Relaxed structures from a DFT study of these cases:
- an O vacancy with added 2 F near the interface of orthorhombic Hf0.5Zr0.5O2(100) on amorphous SiO2
- an O vacancy near the interface of orthorhombic Hf0.5Zr0.5O2(100) on amorphous SiO2

They can include metastable forms and reference structures, such as a clean host or a free molecule. Learned potentials proposed many of the starting structures, and made any amorphous part.

A periodic cell (F2Hf25O173Si37Zr25, charge +2), relaxed in r2SCAN:
262
Lattice="11.3069 0 0 0.0483 11.343 0 0 0 25.8547" pbc="T T T"
O 11.164 10.276 0.013
O 6.707 1.069 0.127
O 2.842 6.003 0.171
O 4.911 7.652 0.226
O 9.284 1.878 0.276
O 0.296 6.762 0.319
O 7.233 8.832 0.252
O 4.854 4.109 0.381
O 2.421 10.913 0.362
Zr 2.413 1.835 0.921
Zr 9.089 4.115 0.911
Hf 1.062 4.946 0.874
Hf 3.53 9.29 1.03
Zr 11.273 8.607 1.158
Zr 6.812 10.699 1.237
Hf 5.903 2.774 1.324
Zr 4.627 5.831 1.27
Hf 10.454 0.606 1.405
Hf 8.214 7.402 1.387
O 8.78 10.727 1.725
O 4.242 1.596 1.763
O 10.893 3.696 1.805
O 6.574 6.199 1.845
O 1.835 8.452 1.878
O 0.922 1.099 2.44
O 7.675 3.331 2.405
O 2.017 3.428 2.41
O 5.322 10.101 2.405
O 9.9 7.934 2.547
O 8.879 5.616 2.581
O 6.485 1.033 2.709
O 3.224 5.606 2.673
O 4.141 7.946 2.664
O 11.028 10.237 2.671
O 0.695 6.134 2.947
O 5.279 4.024 2.992
O 7.472 8.656 2.982
O 3.004 10.739 3.024
O 9.776 1.621 3.091
Zr 4.599 0.522 3.589
Zr 0.253 2.865 3.578
Zr 7.04 5.129 3.622
Zr 2.397 7.336 3.594
Zr 9.247 9.707 3.689
Hf 7.941 1.826 3.976
Hf 3.416 4.09 3.993
Hf 10.294 6.314 3.991
Hf 5.629 8.602 3.952
Hf 1.249 10.893 3.953
O 3.472 1.994 4.446
O 10.322 4.251 4.508
O 5.807 6.541 4.472
O 1.24 8.808 4.514
O 8.068 11.113 4.508
O 0.499 1.294 5.013
O 7.291 3.569 5.045
O 5.044 10.352 5.041
O 2.737 5.827 5.12
O 9.556 8.11 5.056
O 1.655 3.576 5.215
O 8.451 5.847 5.232
O 6.147 1.316 5.283
O 3.932 8.095 5.291
O 10.697 10.397 5.256
O 9.153 2.032 5.743
O 4.671 4.266 5.709
O 0.159 6.544 5.732
O 6.94 8.825 5.695
O 2.453 11.09 5.718
Zr 2.303 1.817 6.242
Zr 0.051 8.657 6.247
Zr 9.107 4.103 6.266
Zr 4.563 6.349 6.262
Zr 6.833 10.913 6.254
Hf 10.353 0.644 6.561
Hf 5.885 2.896 6.608
Hf 1.358 5.157 6.627
Hf 8.112 7.45 6.579
Hf 3.633 9.698 6.613
O 6.421 6.258 7.136
O 8.669 10.84 7.129
O 4.131 1.782 7.193
O 10.932 4.012 7.186
O 1.889 8.589 7.17
O 0.799 1.17 7.582
O 7.64 3.454 7.711
O 3.129 5.675 7.677
O 9.871 8.001 7.662
O 5.397 10.243 7.697
O 11.021 10.253 7.849
O 6.511 1.195 7.889
O 2.003 3.405 7.894
O 8.801 5.709 7.88
O 4.23 8.001 7.917
O 9.762 1.758 8.41
O 5.294 3.98 8.411
O 0.738 6.313 8.372
O 7.493 8.537 8.373
O 3.033 10.869 8.358
Zr 4.737 0.66 8.898
Zr 0.191 2.889 8.895
Zr 6.959 5.247 8.905
Zr 2.441 7.485 8.873
Zr 9.188 9.829 8.884
Hf 1.177 10.943 9.135
Hf 10.176 6.549 9.188
Hf 7.926 1.905 9.281
Hf 3.481 4.036 9.251
Hf 5.692 8.661 9.281
O 5.659 6.601 9.74
O 1.245 8.895 9.785
O 7.967 11.192 9.781
O 3.578 1.984 9.965
O 10.595 4.509 10.012
O 0.698 1.328 10.12
O 2.764 5.809 10.185
O 9.546 8.27 10.272
O 7.366 3.706 10.391
O 8.48 5.973 10.436
O 4.962 10.444 10.359
O 1.695 3.527 10.5
O 10.622 10.585 10.453
O 6.166 1.473 10.555
O 3.821 8.18 10.663
O 0.106 6.832 10.991
O 6.834 8.847 11.015
O 2.238 10.979 11.033
O 9.201 2.161 11.067
O 4.631 4.272 11.094
Hf 1.111 5.226 11.381
Zr 11.28 8.918 11.425
Zr 2.22 1.674 11.51
Zr 9.094 4.247 11.526
Zr 4.42 6.333 11.52
Zr 6.765 10.92 11.587
Hf 8.136 7.528 11.883
Hf 3.577 9.825 11.928
Hf 6.021 2.992 12.012
Hf 9.946 0.584 12.156
O 6.394 6.184 12.177
O 8.487 10.681 12.378
O 11.036 4.133 12.582
O 1.924 8.7 12.637
F 0.527 1.341 12.673
O 2.439 6.012 12.723
O 9.829 8.166 12.849
O 3.534 0.738 12.871
O 6.193 1.137 13.038
O 8.842 5.734 13.014
O 10.974 10.285 13.119
O 7.607 3.674 13.187
O 5.198 10.258 13.151
O 2.041 3.331 13.295
O 4.574 7.267 13.409
O 4.672 3.129 13.488
O 7.23 8.047 13.633
Si 6.119 6.91 13.68
Si 4.893 0.447 13.755
F 9.352 1.443 13.75
O 2.271 9.586 13.789
Si 0.547 3.821 13.95
Si 10.215 9.18 14.061
Si 7.964 4.971 14.186
Si 3.377 3.448 14.331
Si 2.343 5.989 14.376
O 0.889 5.256 14.622
O 6.59 5.709 14.684
O 0.134 8.423 14.817
O 11.237 2.731 14.872
O 3.453 4.953 14.901
Si 1.663 8.728 15.146
O 2.45 7.343 15.214
O 9.11 9.52 15.167
O 4.782 0.656 15.364
O 2.942 2.405 15.483
O 8.911 4.87 15.486
O 0.354 0.305 15.933
Si 11.097 1.798 16.173
Si 4.161 1.81 16.378
O 5.128 3.113 16.539
O 9.521 7.291 16.503
O 1.773 9.584 16.492
O 9.543 1.64 16.557
Si 9.201 8.878 16.677
Si 9.465 5.7 16.796
Si 0.548 10.509 17.089
O 10.859 4.983 17.197
O 0.584 2.582 17.348
O 7.538 3.078 17.348
O 10.491 9.644 17.333
O 7.805 9.104 17.486
Si 6.073 3.55 17.789
O 3.704 1.35 17.859
Si 8.728 2.138 17.856
O 8.604 5.5 18.12
Si 11.125 3.727 18.207
O 6.083 5.12 18.212
O 0.936 11.251 18.462
O 8.105 0.866 18.618
O 9.763 3.014 18.758
Si 7.092 8.873 18.957
O 5.594 2.669 19.052
Si 7.341 5.769 19.057
O 5.475 9.001 19.202
Si 4.269 1.794 19.346
O 0.721 4.199 19.427
O 7.352 7.341 19.355
O 1.258 6.819 19.683
O 7.797 9.941 19.947
Si 0.35 10.883 19.936
Si 8.479 0.037 19.955
O 0.55 9.3 20.026
O 10.107 11.21 20.016
O 4.695 0.464 20.128
O 3.31 2.629 20.367
Si 1.179 5.369 20.408
O 3.076 8.656 20.375
O 7.503 5.018 20.47
Si 1.541 8.166 20.549
Si 4.676 8.727 20.611
O 2.661 5.081 20.95
O 1.039 0.362 21.096
O 8.052 0.912 21.22
O 5.108 4.314 21.185
Si 3.596 3.869 21.414
O 5.179 7.376 21.354
Si 4.698 0.101 21.713
Si 6.593 4.572 21.726
O 0.188 5.467 21.689
O 5.033 9.867 21.709
O 1.075 7.898 22.083
O 7.216 3.214 22.311
O 3.287 0.404 22.386
Si 7.271 1.614 22.412
Si 1.708 0.615 22.531
O 5.797 0.968 22.516
Si 0.438 6.595 22.828
O 6.478 5.719 22.869
Si 5.45 6.973 22.902
O 3.405 3.627 23.012
O 1.4 2.1 23.107
O 4.067 6.652 23.668
O 10.379 6.778 23.666
O 6.158 8.181 23.747
O 1.225 10.9 23.652
O 8.115 1.339 23.775
O 1.581 6.185 23.883
Si 2.506 2.82 24.09
Si 2.8 6.929 24.663
O 3.297 1.712 24.95
Si 10.158 6.445 25.248
O 2.622 8.46 25.161
Si 5.858 8.664 25.238
Si 1.122 11.097 25.234
Si 7.919 1.89 25.252
O 1.855 3.571 25.437
O 10.652 4.784 25.477
O 7.425 3.396 25.606
O 5.186 10.095 25.616
O 0.577 1.224 25.761
O 8.616 5.902 25.811
O 9.657 7.993 25.841

A periodic cell (F2Hf25O173Si37Zr25, charge +1, net moment 1 μB), relaxed in r2SCAN:
262
Lattice="11.3069 0 0 0.0483 11.343 0 0 0 25.8547" pbc="T T T"
O 11.164 10.281 0.017
O 6.708 1.077 0.129
O 2.849 6.012 0.167
O 4.918 7.66 0.231
O 9.287 1.886 0.271
O 0.308 6.776 0.314
O 7.239 8.845 0.252
O 4.862 4.125 0.377
O 2.422 10.922 0.362
Zr 2.408 1.844 0.933
Zr 9.09 4.125 0.918
Hf 1.068 4.963 0.895
Hf 3.535 9.305 1.043
Zr 11.274 8.615 1.168
Zr 6.813 10.708 1.245
Hf 5.9 2.785 1.326
Zr 4.628 5.84 1.281
Hf 10.451 0.616 1.412
Hf 8.215 7.41 1.39
O 8.779 10.741 1.723
O 4.24 1.608 1.763
O 10.894 3.702 1.805
O 6.577 6.209 1.845
O 1.839 8.458 1.872
O 0.92 1.106 2.44
O 7.671 3.339 2.403
O 2.012 3.434 2.414
O 5.314 10.104 2.4
O 9.897 7.942 2.549
O 8.879 5.624 2.58
O 6.478 1.04 2.711
O 3.207 5.61 2.667
O 4.138 7.947 2.665
O 11.024 10.246 2.671
O 0.688 6.142 2.939
O 5.274 4.043 2.985
O 7.47 8.671 2.974
O 3 10.746 3.015
O 9.771 1.632 3.089
Zr 4.594 0.53 3.597
Zr 0.248 2.874 3.589
Zr 7.04 5.139 3.631
Zr 2.395 7.344 3.605
Zr 9.246 9.715 3.7
Hf 7.936 1.835 3.984
Hf 3.413 4.1 4.001
Hf 10.29 6.323 4.001
Hf 5.63 8.609 3.956
Hf 1.247 10.901 3.958
O 3.472 2.005 4.439
O 10.317 4.26 4.504
O 5.806 6.549 4.467
O 1.234 8.817 4.502
O 8.066 11.122 4.503
O 0.494 1.302 5.008
O 7.283 3.578 5.042
O 5.042 10.359 5.032
O 2.734 5.837 5.118
O 9.552 8.118 5.057
O 1.655 3.584 5.216
O 8.45 5.856 5.232
O 6.147 1.323 5.285
O 3.933 8.101 5.287
O 10.698 10.405 5.252
O 9.148 2.043 5.738
O 4.669 4.277 5.706
O 0.16 6.552 5.724
O 6.939 8.833 5.686
O 2.455 11.101 5.707
Zr 2.301 1.825 6.254
Zr 9.098 4.112 6.277
Zr 4.559 6.36 6.274
Zr 0.047 8.666 6.257
Zr 6.829 10.921 6.266
Hf 10.347 0.653 6.566
Hf 5.872 2.9 6.621
Hf 1.353 5.167 6.638
Hf 8.104 7.463 6.594
Hf 3.628 9.706 6.615
O 6.416 6.266 7.132
O 1.894 8.585 7.144
O 8.666 10.848 7.124
O 4.124 1.79 7.185
O 10.927 4.02 7.176
O 0.795 1.177 7.573
O 7.632 3.459 7.71
O 3.128 5.683 7.677
O 9.87 8.006 7.659
O 5.389 10.251 7.679
O 11.016 10.265 7.835
O 6.499 1.202 7.896
O 1.994 3.417 7.9
O 8.789 5.716 7.879
O 4.227 8.011 7.916
O 9.756 1.767 8.402
O 5.284 3.99 8.409
O 0.736 6.317 8.36
O 7.483 8.555 8.365
O 3.025 10.873 8.35
Zr 4.733 0.651 8.924
Zr 0.182 2.898 8.905
Zr 6.95 5.257 8.918
Zr 2.441 7.496 8.88
Zr 9.185 9.839 8.899
Hf 1.17 10.943 9.138
Hf 10.175 6.549 9.191
Hf 7.92 1.909 9.292
Hf 3.476 4.043 9.268
Hf 5.678 8.684 9.304
O 5.651 6.607 9.736
O 1.202 8.889 9.713
O 7.969 11.208 9.777
O 3.568 1.995 9.959
O 10.565 4.497 9.989
O 0.711 1.337 10.103
O 2.756 5.825 10.19
O 9.539 8.27 10.266
O 4.993 10.449 10.325
O 7.355 3.718 10.395
O 8.473 5.984 10.44
O 10.622 10.6 10.435
O 1.687 3.544 10.519
O 6.158 1.485 10.566
O 3.829 8.198 10.668
O 0.077 6.795 10.976
O 6.848 8.845 11.014
O 2.233 10.966 11.049
O 9.198 2.178 11.055
O 4.631 4.285 11.086
Hf 1.136 5.242 11.422
Zr 11.304 8.909 11.425
Zr 2.219 1.663 11.52
Zr 9.095 4.259 11.52
Zr 4.422 6.358 11.524
Zr 6.714 10.919 11.598
Hf 8.167 7.554 11.897
Hf 6.012 3.009 12.028
Hf 9.922 0.578 12.137
Hf 3.43 9.749 12.094
O 6.399 6.214 12.179
O 1.817 8.539 12.385
O 8.461 10.689 12.364
F 0.501 1.391 12.643
O 11.026 4.136 12.581
O 2.492 5.988 12.746
O 3.531 0.814 12.894
O 9.872 8.179 12.877
O 8.847 5.754 13.015
O 6.172 1.165 13.054
O 5.196 10.281 13.14
O 10.983 10.328 13.089
O 7.604 3.698 13.191
O 2.039 3.357 13.31
O 4.585 7.323 13.4
O 4.685 3.223 13.511
O 7.248 8.077 13.637
F 9.355 1.454 13.737
Si 6.126 6.951 13.673
Si 4.878 0.451 13.762
Si 0.542 3.841 13.95
O 2.562 9.764 14.023
Si 10.285 9.218 14.069
Si 7.96 4.998 14.181
Si 3.373 3.487 14.347
Si 2.331 6.032 14.402
O 0.862 5.299 14.591
O 6.593 5.748 14.683
O 0.235 8.568 14.837
O 11.254 2.743 14.881
O 3.407 4.975 14.967
Si 1.795 8.856 15.144
O 2.454 7.383 15.222
O 9.15 9.533 15.162
O 4.79 0.662 15.376
O 2.957 2.423 15.489
O 8.903 4.883 15.487
O 0.377 0.296 15.945
Si 11.129 1.793 16.171
Si 4.17 1.818 16.378
O 9.552 7.299 16.492
O 9.572 1.649 16.557
O 5.152 3.11 16.551
O 1.794 9.567 16.607
Si 9.224 8.888 16.667
Si 9.481 5.71 16.785
Si 0.56 10.502 17.114
O 10.871 4.982 17.184
O 0.613 2.59 17.346
O 7.563 3.07 17.374
O 10.481 9.663 17.365
O 7.815 9.094 17.472
Si 6.094 3.543 17.799
O 3.709 1.369 17.866
Si 8.765 2.136 17.861
O 8.629 5.514 18.12
Si 11.149 3.733 18.198
O 6.106 5.114 18.218
O 0.883 11.306 18.478
O 8.161 0.853 18.621
O 9.795 3.017 18.764
Si 7.103 8.871 18.941
O 5.609 2.669 19.068
Si 7.362 5.771 19.055
O 5.486 9.001 19.196
Si 4.274 1.803 19.351
O 0.742 4.218 19.418
O 7.361 7.342 19.354
O 1.281 6.833 19.687
O 7.799 9.936 19.939
Si 8.485 0.029 19.97
O 0.591 9.322 20.013
Si 0.35 10.901 19.955
O 4.688 0.469 20.134
O 10.104 11.184 20.116
O 3.324 2.642 20.381
Si 1.194 5.382 20.408
O 3.1 8.66 20.398
O 7.522 5.025 20.473
Si 1.56 8.18 20.55
Si 4.701 8.735 20.614
O 2.67 5.09 20.962
O 1.051 0.385 21.105
O 8.013 0.914 21.213
O 5.119 4.333 21.192
Si 3.608 3.882 21.426
O 5.207 7.386 21.359
Si 4.7 0.108 21.719
Si 6.607 4.585 21.728
O 0.195 5.483 21.683
O 5.065 9.879 21.706
O 1.069 7.918 22.078
O 7.224 3.225 22.314
O 3.29 0.386 22.399
Si 7.261 1.625 22.416
Si 1.714 0.625 22.543
O 5.781 0.994 22.527
Si 0.445 6.61 22.826
O 6.498 5.73 22.874
Si 5.466 6.982 22.908
O 3.42 3.639 23.024
O 1.417 2.114 23.114
O 4.08 6.659 23.666
O 10.387 6.784 23.668
O 1.217 10.912 23.658
O 8.11 1.345 23.775
O 6.168 8.191 23.754
O 1.596 6.203 23.872
Si 2.518 2.833 24.105
Si 2.812 6.941 24.663
O 3.305 1.722 24.96
O 2.639 8.473 25.155
Si 5.861 8.674 25.246
Si 1.12 11.106 25.241
Si 7.919 1.898 25.255
Si 10.166 6.453 25.253
O 1.861 3.583 25.448
O 10.66 4.796 25.486
O 7.428 3.406 25.604
O 5.189 10.105 25.616
O 0.576 1.234 25.763
O 8.621 5.909 25.809
O 9.662 8 25.844

A periodic cell (F2Hf25O173Si37Zr25, charge +1, net moment 1 μB), relaxed in r2SCAN:
262
Lattice="11.3069 0 0 0.0483 11.343 0 0 0 25.8547" pbc="T T T"
O 9.673 8.011 0.007
O 11.183 10.287 0.023
O 6.729 1.071 0.132
O 2.865 6.014 0.196
O 4.932 7.652 0.224
O 7.249 8.839 0.244
O 9.302 1.882 0.265
O 0.313 6.78 0.341
O 4.876 4.118 0.39
O 2.443 10.925 0.369
Zr 2.427 1.85 0.934
Zr 9.104 4.126 0.921
Hf 1.077 4.964 0.905
Hf 3.549 9.299 1.043
Zr 11.289 8.624 1.18
Zr 6.83 10.701 1.249
Hf 5.918 2.779 1.336
Zr 4.648 5.837 1.292
Hf 10.465 0.621 1.419
Hf 8.227 7.414 1.397
O 8.796 10.74 1.731
O 4.257 1.601 1.768
O 10.908 3.692 1.809
O 6.594 6.209 1.853
O 1.852 8.46 1.884
O 7.691 3.333 2.412
O 2.03 3.433 2.419
O 5.326 10.103 2.402
O 0.938 1.105 2.454
O 8.897 5.62 2.576
O 9.914 7.94 2.559
O 6.496 1.033 2.725
O 3.238 5.608 2.688
O 4.157 7.943 2.657
O 11.038 10.249 2.683
O 0.71 6.128 2.944
O 5.294 4.031 2.993
O 7.484 8.682 2.97
O 3.013 10.741 3.033
O 9.787 1.626 3.101
Zr 4.606 0.524 3.605
Zr 0.265 2.868 3.596
Zr 7.059 5.129 3.635
Zr 2.416 7.341 3.607
Zr 9.268 9.712 3.71
Hf 7.953 1.828 3.999
Hf 3.43 4.091 4.01
Hf 10.308 6.314 3.999
Hf 5.645 8.607 3.953
Hf 1.26 10.9 3.973
O 3.49 1.997 4.453
O 10.329 4.25 4.506
O 5.82 6.547 4.464
O 1.243 8.811 4.505
O 8.09 11.115 4.526
O 0.508 1.302 5.035
O 5.061 10.353 5.039
O 7.3 3.57 5.051
O 2.75 5.83 5.132
O 9.569 8.11 5.058
O 1.675 3.573 5.22
O 8.467 5.847 5.219
O 6.173 1.311 5.311
O 3.94 8.099 5.268
O 10.707 10.401 5.276
O 4.689 4.27 5.704
O 0.174 6.539 5.72
O 6.96 8.828 5.682
O 2.464 11.095 5.722
O 9.165 2.028 5.754
Zr 2.308 1.819 6.272
Zr 9.116 4.102 6.282
Zr 4.577 6.364 6.268
Zr 0.071 8.65 6.263
Zr 6.854 10.905 6.269
Hf 10.37 0.654 6.603
Hf 5.871 2.899 6.634
Hf 1.364 5.154 6.639
Hf 8.131 7.444 6.583
Hf 3.642 9.694 6.611
O 6.436 6.264 7.108
O 1.914 8.581 7.144
O 4.15 1.753 7.182
O 10.954 3.993 7.165
O 8.678 10.856 7.186
O 0.826 1.154 7.618
O 7.633 3.449 7.711
O 3.145 5.677 7.693
O 9.889 7.983 7.66
O 5.405 10.244 7.686
O 6.539 1.156 7.944
O 2.009 3.409 7.915
O 8.795 5.708 7.852
O 4.259 8 7.88
O 11.038 10.238 7.85
O 0.748 6.295 8.34
O 7.514 8.585 8.346
O 9.778 1.769 8.418
O 5.26 3.996 8.388
O 3.052 10.852 8.363
Zr 4.756 0.648 8.916
Zr 0.192 2.916 8.94
Zr 6.941 5.253 8.899
Zr 2.475 7.462 8.883
Zr 9.227 9.766 8.879
Hf 10.215 6.461 9.197
Hf 1.21 10.902 9.16
Hf 7.934 1.95 9.308
Hf 3.439 4.125 9.294
Hf 5.694 8.705 9.284
O 5.683 6.644 9.686
O 1.214 8.824 9.716
O 10.374 4.413 9.869
O 3.61 2.024 9.959
O 8.272 11.282 10.024
O 0.683 1.303 10.167
O 2.73 5.865 10.241
O 9.607 8.201 10.261
O 5.041 10.465 10.334
O 7.299 3.716 10.387
O 8.424 5.995 10.405
O 10.698 10.466 10.414
O 6.177 1.463 10.58
O 1.667 3.575 10.568
O 3.859 8.241 10.58
O 4.673 4.34 11.018
O 0.08 6.644 11.031
O 6.962 8.944 10.959
O 2.281 10.923 11.038
O 9.139 2.198 11.056
Zr 2.314 1.659 11.441
Zr 9.021 4.275 11.491
Zr 4.438 6.423 11.476
Zr 0.077 8.762 11.456
Zr 6.697 10.968 11.643
Hf 9.8 0.41 11.759
Hf 1.169 5.204 11.824
Hf 8.202 7.56 11.852
Hf 5.893 3.055 12.056
Hf 3.498 9.702 12.131
O 6.39 6.343 12.16
O 1.905 8.438 12.379
O 10.877 3.851 12.45
O 8.381 10.933 12.638
F 0.519 1.272 12.688
O 2.923 5.802 12.783
O 3.5 0.745 12.904
O 9.863 8.2 12.875
O 8.799 5.775 12.992
O 10.926 10.358 12.998
O 6.096 1.257 13.084
O 1.808 3.135 13.179
O 7.428 3.795 13.204
O 4.622 7.684 13.222
O 5.25 10.325 13.162
O 4.401 3.271 13.439
F 9.855 1.872 13.482
Si 0.075 2.712 13.48
Si 6.108 7.18 13.601
O 7.302 8.22 13.57
O 0.728 5.794 13.742
Si 4.854 0.474 13.791
Si 10.28 9.273 14.044
O 2.569 9.749 14.011
Si 7.832 5.113 14.152
Si 3.049 3.379 14.305
Si 2.212 6.03 14.292
O 6.496 5.954 14.631
O 0.251 8.638 14.794
O 0.165 2.744 15.051
O 2.831 4.769 15.093
Si 1.817 8.812 15.126
O 2.491 7.346 15.163
O 9.184 9.584 15.178
O 4.811 0.657 15.403
O 2.856 2.237 15.434
O 8.739 4.929 15.469
O 0.392 0.267 16.042
Si 11.172 1.768 16.301
Si 4.113 1.814 16.355
O 9.557 7.299 16.432
O 9.573 1.665 16.546
O 5.029 3.16 16.505
O 1.835 9.501 16.598
Si 9.433 5.713 16.727
Si 9.248 8.884 16.66
O 10.806 4.922 17.079
O 7.477 3.06 17.25
Si 0.613 10.423 17.153
O 10.524 9.599 17.392
O 0.569 2.541 17.531
O 7.836 9.09 17.465
Si 6.029 3.577 17.718
Si 8.684 2.163 17.804
O 3.684 1.371 17.855
O 6.094 5.148 18.136
O 8.623 5.561 18.098
Si 11.05 3.764 18.209
O 1.003 11.168 18.531
O 8.058 0.898 18.583
O 9.662 3.075 18.732
Si 7.1 8.891 18.93
O 5.567 2.729 19.013
Si 7.334 5.79 19.009
O 5.481 9.044 19.188
Si 4.259 1.833 19.324
O 7.319 7.356 19.345
O 0.591 4.327 19.426
O 1.251 6.901 19.723
Si 8.458 0.078 19.918
O 7.814 9.961 19.913
Si 0.327 10.915 19.982
O 10.093 11.3 19.955
O 4.72 0.521 20.121
O 0.471 9.339 20.208
O 3.294 2.653 20.356
O 7.476 5.021 20.415
Si 1.142 5.439 20.416
O 3.062 8.754 20.367
Si 1.545 8.229 20.611
Si 4.67 8.785 20.594
O 2.622 5.089 20.924
O 0.977 0.439 21.133
O 8.018 0.929 21.198
O 5.079 4.352 21.169
O 5.137 7.425 21.346
Si 3.57 3.894 21.401
Si 4.695 0.15 21.702
Si 6.575 4.6 21.685
O 0.179 5.525 21.716
O 5.046 9.918 21.693
O 1.176 7.905 22.159
O 7.202 3.247 22.279
O 3.271 0.437 22.352
Si 7.26 1.648 22.398
Si 1.697 0.655 22.547
O 5.781 1.014 22.526
O 6.482 5.76 22.817
Si 0.474 6.618 22.873
Si 5.44 7.003 22.884
O 3.393 3.653 23.003
O 1.395 2.133 23.139
O 4.075 6.654 23.668
O 10.41 6.821 23.696
O 6.152 8.204 23.736
O 1.242 10.923 23.665
O 8.111 1.38 23.759
O 1.599 6.16 23.926
Si 2.517 2.849 24.107
Si 2.821 6.93 24.683
O 3.314 1.735 24.953
O 2.642 8.465 25.166
Si 5.869 8.672 25.239
Si 1.141 11.111 25.25
Si 7.931 1.901 25.252
Si 10.177 6.464 25.271
O 1.876 3.59 25.46
O 10.67 4.804 25.494
O 7.439 3.406 25.614
O 5.198 10.101 25.621
O 0.595 1.237 25.776
O 8.631 5.916 25.814
